Relaxed structures: CaMg5As4

In CaMg5As4, one Mg atom in 35 (site 1 of 3) was replaced by Al or In. All runs used one cell of 70 atoms, in which the atoms and the lattice relaxed.

Al substituting for Mg (site 1 of 3) in CaMg5As4 (P-3m1), 1 in 35, spin-polarized, relaxed in r2SCAN:
{"group": "P-3", "cell": {"a": 11.395, "c": 13.829}, "sites": [["Al", "1b", 0, 0, 0.5], ["As", "2d", "1/3", "2/3", 0.1294], ["As", "2d", "1/3", "2/3", 0.6126], ["As", "6g", 0.0476, 0.8097, 0.1301], ["As", "6g", 0.0477, 0.8096, 0.6115], ["As", "6g", 0.0951, 0.6191, 0.8705], ["As", "6g", 0.0955, 0.619, 0.3874], ["Ca", "1a", 0, 0, 0], ["Ca", "6g", 0.1428, 0.4282, 0], ["Mg", "2d", "1/3", "2/3", 0.3272], ["Mg", "2d", "1/3", "2/3", 0.8109], ["Mg", "6g", 0.0476, 0.8099, 0.3286], ["Mg", "6g", 0.0476, 0.8096, 0.81], ["Mg", "6g", 0.0953, 0.6183, 0.6727], ["Mg", "6g", 0.0953, 0.6193, 0.1894], ["Mg", "6g", 0.1429, 0.4292, 0.4998]]}

Al substituting for Mg (site 1 of 3) in CaMg5As4 (P-3m1), 1 in 35, spin-polarized, relaxed in PBEsol:
{"group": "P-3", "cell": {"a": 11.374, "c": 13.684}, "sites": [["Al", "1b", 0, 0, 0.5], ["As", "2d", "1/3", "2/3", 0.127], ["As", "2d", "1/3", "2/3", 0.6106], ["As", "6g", 0.047, 0.8111, 0.6087], ["As", "6g", 0.0475, 0.8094, 0.1277], ["As", "6g", 0.0952, 0.6183, 0.3893], ["As", "6g", 0.0953, 0.6197, 0.8725], ["Ca", "1a", 0, 0, 0], ["Ca", "6g", 0.1428, 0.4283, 0], ["Mg", "2d", "1/3", "2/3", 0.3271], ["Mg", "2d", "1/3", "2/3", 0.8111], ["Mg", "6g", 0.0473, 0.81, 0.8103], ["Mg", "6g", 0.0475, 0.8091, 0.3282], ["Mg", "6g", 0.0951, 0.6187, 0.1889], ["Mg", "6g", 0.0954, 0.6196, 0.6723], ["Mg", "6g", 0.1429, 0.4292, 0.4998]]}

In substituting for Mg (site 1 of 3) in CaMg5As4 (P-3m1), 1 in 35, spin-polarized, relaxed in r2SCAN:
{"group": "P-3", "cell": {"a": 11.414, "c": 13.882}, "sites": [["As", "2d", "1/3", "2/3", 0.1297], ["As", "2d", "1/3", "2/3", 0.613], ["As", "6g", 0.0476, 0.81, 0.1296], ["As", "6g", 0.049, 0.8052, 0.6155], ["As", "6g", 0.095, 0.6176, 0.8713], ["As", "6g", 0.096, 0.6206, 0.3871], ["Ca", "1a", 0, 0, 0], ["Ca", "6g", 0.1429, 0.4285, 0.0002], ["In", "1b", 0, 0, 0.5], ["Mg", "2d", "1/3", "2/3", 0.3272], ["Mg", "2d", "1/3", "2/3", 0.8117], ["Mg", "6g", 0.0477, 0.8105, 0.3272], ["Mg", "6g", 0.0481, 0.8085, 0.8114], ["Mg", "6g", 0.0955, 0.6148, 0.6743], ["Mg", "6g", 0.096, 0.6204, 0.1891], ["Mg", "6g", 0.1427, 0.429, 0.4997]]}

In substituting for Mg (site 1 of 3) in CaMg5As4 (P-3m1), 1 in 35, spin-polarized, relaxed in PBEsol:
{"group": "P-3", "cell": {"a": 11.394, "c": 13.732}, "sites": [["As", "2d", "1/3", "2/3", 0.1273], ["As", "2d", "1/3", "2/3", 0.6108], ["As", "6g", 0.0475, 0.8099, 0.1273], ["As", "6g", 0.0487, 0.8054, 0.6133], ["As", "6g", 0.095, 0.6179, 0.8736], ["As", "6g", 0.0959, 0.6203, 0.389], ["Ca", "1a", 0, 0, 0], ["Ca", "6g", 0.143, 0.4284, 0.0002], ["In", "1b", 0, 0, 0.5], ["Mg", "2d", "1/3", "2/3", 0.3271], ["Mg", "2d", "1/3", "2/3", 0.8122], ["Mg", "6g", 0.0475, 0.8103, 0.3272], ["Mg", "6g", 0.0479, 0.8085, 0.8119], ["Mg", "6g", 0.0957, 0.615, 0.6744], ["Mg", "6g", 0.0959, 0.6202, 0.1885], ["Mg", "6g", 0.1423, 0.429, 0.4996]]}
